Relaxed surfaces of B10Sc7S2 (P-6m2)

Miller indices refer to the conventional cell with roughly a = 3.2 Å, c = 24.5 Å. A slab's termination, or an adsorbate's site, needn't be the most stable one. Unless it was free, the lattice is the bulk crystal's, which may come from another functional.

A (0001) slab (20 B, 4 S and 14 Sc atoms), relaxed in r2SCAN with the first 24 atoms held:
38
Lattice="3.2138 0 0 0 5.5665 0 0 0 39.3484" pbc="T T F"
Sc 0 0 12.639
Sc 1.607 2.783 12.639
S 0 1.855 14.422
S 1.607 4.639 14.422
Sc 0 0 16.203
Sc 1.607 2.783 16.203
B 1.607 0.928 17.875
B 0 1.855 17.912
B 0 3.711 17.875
B 1.607 4.639 17.912
Sc 0 0 19.66
Sc 1.607 2.783 19.66
B 1.607 0.928 21.409
B 0 1.855 21.406
B 0 3.711 21.409
B 1.607 4.639 21.406
Sc 0 0 23.16
Sc 1.607 2.783 23.16
B 1.607 0.928 24.911
B 0 1.855 24.914
B 0 3.711 24.911
B 1.607 4.639 24.914
Sc 0 0 26.66
Sc 1.607 2.783 26.66
S 1.607 4.677 7.554
Sc 1.607 2.853 9.23
Sc 0 5.515 9.217
B 0 1.855 10.843
B 1.607 0.929 10.98
B 0 3.713 10.958
B 1.607 4.64 10.967
B 1.607 0.935 28.441
B 0 1.863 28.362
B 0 3.705 28.414
B 1.607 4.627 28.497
Sc 0 0.071 30.111
Sc 1.607 2.724 30.131
S 0 1.897 31.795

A (0001) slab (10 B, 2 S and 7 Sc atoms), relaxed in r2SCAN with the first 11 atoms held:
19
Lattice="3.2138 0 0 -1.6069 2.7832 0 0 0 37.567" pbc="T T F"
B 1.607 0.928 12.656
B 0 1.855 12.653
Sc 0 0 14.407
B 1.607 0.928 16.158
B 0 1.855 16.161
Sc 0 0 17.907
B 1.607 0.928 19.692
B 0 1.855 19.655
Sc 0 0 21.364
S 0 1.855 23.145
Sc 0 0 24.928
Sc 0 0 7.439
B 1.607 0.928 9.133
B 0 1.855 9.133
Sc 0 0 10.908
B 1.607 0.928 26.573
B 0 1.855 26.578
Sc 0 0 28.496
S 0 1.855 30.009

A (10-17) slab (50 B, 10 S and 35 Sc atoms), relaxed in r2SCAN with the first 30 atoms held:
95
Lattice="3.2138 0 0 1.6069 31.2618 0 0 0 24.3666" pbc="T T F"
B 1.607 5.3 10.355
B 3.214 9.773 10.361
B 1.607 14.272 10.387
B 1.607 23.167 10.358
B 1.607 4.141 11.804
B 3.214 8.619 11.814
B 1.607 13.086 11.814
S 3.214 17.55 11.813
B 1.607 22.011 11.809
S 3.214 26.472 11.805
B 1.607 30.936 11.803
Sc 3.214 23.921 12.145
Sc 1.607 1.619 12.167
Sc 3.214 6.091 12.172
Sc 1.607 10.563 12.176
Sc 3.214 15.001 12.154
Sc 1.607 19.522 12.198
Sc 1.607 28.443 12.189
B 3.214 3.565 12.531
B 1.607 8.039 12.537
B 3.214 21.433 12.534
B 3.214 30.328 12.505
B 3.214 12.537 12.563
B 3.214 2.407 13.981
B 1.607 6.884 13.99
B 3.214 11.351 13.991
S 1.607 15.816 13.99
B 3.214 20.276 13.985
S 1.607 24.737 13.981
B 3.214 29.201 13.98
S 3.214 21.265 7.234
S 3.214 30.149 7.219
Sc 3.214 18.457 7.643
Sc 3.214 27.44 7.642
B 3.214 3.193 7.739
B 1.607 7.604 7.738
B 3.214 12.082 7.745
B 1.607 16.617 7.678
B 1.607 25.612 7.68
Sc 3.214 0.724 7.785
Sc 1.607 5.051 7.804
Sc 3.214 9.503 7.822
Sc 1.607 13.984 7.816
Sc 1.607 23.101 7.783
B 1.607 2.6 8.237
B 3.214 7.027 8.221
B 1.607 11.502 8.231
B 3.214 16.031 8.237
B 3.214 25.026 8.241
S 1.607 19.307 9.52
S 1.607 28.237 9.527
B 1.607 1.4 9.646
B 3.214 5.829 9.65
B 3.214 14.816 9.639
B 3.214 23.784 9.638
B 1.607 10.301 9.653
Sc 3.214 21.293 9.914
Sc 3.214 30.203 9.916
Sc 1.607 16.727 10.017
Sc 1.607 25.682 10.02
Sc 3.214 3.34 10.066
Sc 1.607 7.814 10.064
Sc 3.214 12.296 10.069
B 3.214 0.778 10.319
Sc 1.607 4.366 14.275
Sc 3.214 8.828 14.278
Sc 3.214 17.777 14.302
Sc 3.214 26.723 14.307
Sc 1.607 31.144 14.277
Sc 1.607 13.261 14.423
Sc 1.607 22.171 14.431
B 1.607 1.881 14.693
B 3.214 6.344 14.691
B 1.607 10.825 14.72
B 1.607 19.68 14.68
B 1.607 28.608 14.663
B 1.607 0.676 16.114
B 3.214 5.14 16.114
B 1.607 9.558 16.143
B 1.607 18.469 16.124
B 1.607 27.449 16.097
Sc 3.214 11.372 16.449
Sc 3.214 2.671 16.523
Sc 1.607 7.097 16.538
S 3.214 13.908 16.52
Sc 3.214 20.284 16.454
S 3.214 22.833 16.52
Sc 3.214 29.444 16.519
B 3.214 0.096 16.596
B 1.607 4.557 16.602
B 3.214 8.957 16.61
Sc 1.607 16.041 16.606
B 3.214 17.816 16.596
Sc 1.607 25.02 16.607
B 3.214 26.818 16.603
